Relaxed surfaces of BaSrHfSnO6 (F-43m)

Miller indices refer to the conventional cell with roughly a = 8.3 Å. A slab's termination, or an adsorbate's site, needn't be the most stable one. Unless it was free, the lattice is the bulk crystal's, which may come from another functional.

A (100) slab (3 Ba, 3 Hf, 18 O, 3 Sn and 3 Sr atoms), relaxed in r2SCAN+rVV10 with the first 10 atoms held:
30
Lattice="5.8127 0 0 0 5.8127 0 0 0 26.0819" pbc="T T F"
Sn 2.906 0 12.01
O 1.458 1.449 12.01
O 4.355 1.449 12.01
Hf 0 2.906 12.01
O 1.458 4.364 12.01
O 4.355 4.364 12.01
Sr 0 0 14.065
O 2.906 0 14.059
O 0 2.906 14.072
Ba 2.906 2.906 14.065
O 1.463 1.475 7.926
O 4.35 1.475 7.926
O 1.463 4.338 7.926
O 4.35 4.338 7.926
Hf 2.906 0 7.968
Sn 0 2.906 7.963
Sr 2.906 2.906 9.803
Ba 0 0 9.919
O 2.906 0 9.922
O 0 2.906 9.964
O 1.453 1.46 16.121
O 4.36 1.46 16.121
O 1.453 4.353 16.121
O 4.36 4.353 16.121
Hf 2.906 0 16.162
Sn 0 2.906 16.152
Sr 2.906 2.906 17.858
Ba 0 0 18.131
O 2.906 0 18.188
O 0 2.906 18.192

A (110) slab (4 Ba, 4 Hf, 24 O, 4 Sn and 4 Sr atoms), relaxed in r2SCAN+rVV10 with the first 16 atoms held:
40
Lattice="5.8127 0 0 0 8.2204 0 0 0 27.4344" pbc="T T F"
Ba 0 0 12.264
Hf 2.906 2.055 12.264
Sr 0 4.11 12.264
O 2.906 4.117 12.264
Sn 2.906 6.165 12.264
O 2.906 8.214 12.264
O 1.449 2.055 13.722
O 4.364 2.055 13.722
O 1.458 6.165 13.713
O 4.355 6.165 13.713
O 0 0.006 15.17
Sr 2.906 0 15.17
Sn 0 2.055 15.17
O 0 4.104 15.17
Ba 2.906 4.11 15.17
Hf 0 6.165 15.17
O 4.116 1.95 8.247
O 1.891 6.298 8.371
Ba 2.988 4.085 9.22
O 0.069 4.106 9.29
Sr 3.032 0.008 9.358
Sn 5.679 2.04 9.41
Hf 0.284 6.168 9.406
O 5.795 8.199 9.425
O 1.624 2.011 10.531
O 4.204 6.174 10.629
O 4.571 2.152 11.07
O 1.234 6.075 11.085
O 1.673 1.965 16.349
O 4.148 6.262 16.365
O 4.515 2.064 16.806
O 1.282 6.122 16.903
Hf 2.622 2.058 18.028
O 2.924 4.088 18.009
Sn 3.04 6.15 18.024
Sr 5.688 4.118 18.076
O 2.837 8.217 18.145
Ba 5.731 8.196 18.215
O 1.015 2.188 19.063
O 4.603 6.06 19.187

A (211) slab (7 Ba, 7 Hf, 42 O, 7 Sn and 7 Sr atoms), relaxed in r2SCAN+rVV10 with the first 26 atoms held:
70
Lattice="5.8127 0 0 0 14.2382 0 0 0 27.5511" pbc="T T F"
Hf 2.906 1.187 12.098
O 0 4.742 12.103
Ba 2.906 4.746 12.098
Sn 2.906 8.306 12.098
O 0 11.869 12.092
Sr 2.906 11.865 12.098
O 1.449 2.377 12.939
O 4.364 2.377 12.939
O 1.458 9.488 12.934
O 4.355 9.488 12.934
Ba 0 0 13.776
Sn 0 3.56 13.776
Sr 0 7.119 13.776
O 2.906 7.123 13.77
Hf 0 10.679 13.776
O 2.906 14.235 13.781
O 1.449 4.742 14.612
O 4.364 4.742 14.612
O 1.458 11.869 14.617
O 4.355 11.869 14.617
O 0 2.377 15.448
Sr 2.906 2.373 15.454
Hf 2.906 5.933 15.454
O 0 9.488 15.459
Ba 2.906 9.492 15.454
Sn 2.906 13.052 15.454
O 2.943 2.477 7.404
O 2.857 9.45 7.604
Ba 3.077 0.238 8.552
Sr 2.733 7.37 8.708
Sn 2.834 3.683 8.839
O 0.279 7.323 8.911
Hf 2.946 10.789 8.912
O 5.676 0.363 8.985
O 4.014 5.144 9.426
O 4.572 11.757 9.387
O 1.152 4.411 9.558
O 1.563 12.022 9.568
Hf 5.776 5.992 10.286
Sn 5.81 13.14 10.338
O 3.127 2.382 10.37
Ba 0.013 9.45 10.445
O 2.898 9.543 10.429
Sr 0.006 2.27 10.586
O 1.355 0.1 11.328
O 1.546 7.042 11.258
O 4.441 7.215 11.301
O 4.191 14.039 11.292
O 4.473 7.089 16.117
O 1.395 14.152 16.24
O 4.256 0.112 16.256
O 1.606 7.223 16.409
Sr 5.795 11.98 16.97
O 2.959 4.721 17.149
Ba 0.038 4.77 17.105
Hf 0.013 1.074 17.24
Sn 5.782 8.266 17.228
O 3.024 11.888 17.185
O 1.61 2.236 17.99
O 4.074 9.213 18.051
O 1.052 9.831 18.055
O 4.497 2.402 18.163
O 5.666 6.863 18.63
Hf 2.777 10.574 18.635
O 5.711 13.874 18.56
Sn 2.953 3.459 18.724
Sr 3.163 6.849 18.796
Ba 3.055 14.025 19.049
O 2.907 4.785 20.056
O 2.921 11.782 20.054

A (100) slab (5 Ba, 5 Hf, 30 O, 5 Sn and 5 Sr atoms), relaxed in r2SCAN+rVV10 with the first 20 atoms held:
50
Lattice="5.8127 0 0 0 5.8127 0 0 0 34.3023" pbc="T T F"
Sr 0 0 14.065
O 2.906 0 14.059
O 0 2.906 14.072
Ba 2.906 2.906 14.065
Hf 2.906 0 16.12
O 1.449 1.458 16.12
O 4.364 1.458 16.12
Sn 0 2.906 16.12
O 1.449 4.355 16.12
O 4.364 4.355 16.12
Ba 0 0 18.176
O 2.906 0 18.182
O 0 2.906 18.169
Sr 2.906 2.906 18.176
Sn 2.906 0 20.231
O 1.458 1.449 20.231
O 4.355 1.449 20.231
Hf 0 2.906 20.231
O 1.458 4.364 20.231
O 4.355 4.364 20.231
O 1.463 1.476 7.929
O 4.35 1.476 7.929
O 1.463 4.337 7.929
O 4.35 4.337 7.929
Hf 2.906 0 7.974
Sn 0 2.906 7.967
Sr 2.906 2.906 9.802
Ba 0 0 9.919
O 2.906 0 9.925
O 0 2.906 9.97
Sn 2.906 0 12.021
O 1.456 1.438 12.005
O 4.356 1.438 12.005
Hf 0 2.906 12.013
O 1.456 4.375 12.005
O 4.356 4.375 12.005
Ba 2.906 2.906 22.247
Sr 0 0 22.26
O 2.906 0 22.269
O 0 2.906 22.302
O 1.454 1.46 24.333
O 4.359 1.46 24.333
O 1.454 4.353 24.333
O 4.359 4.353 24.333
Hf 2.906 0 24.377
Sn 0 2.906 24.373
Sr 2.906 2.906 26.065
Ba 0 0 26.343
O 2.906 0 26.4
O 0 2.906 26.41
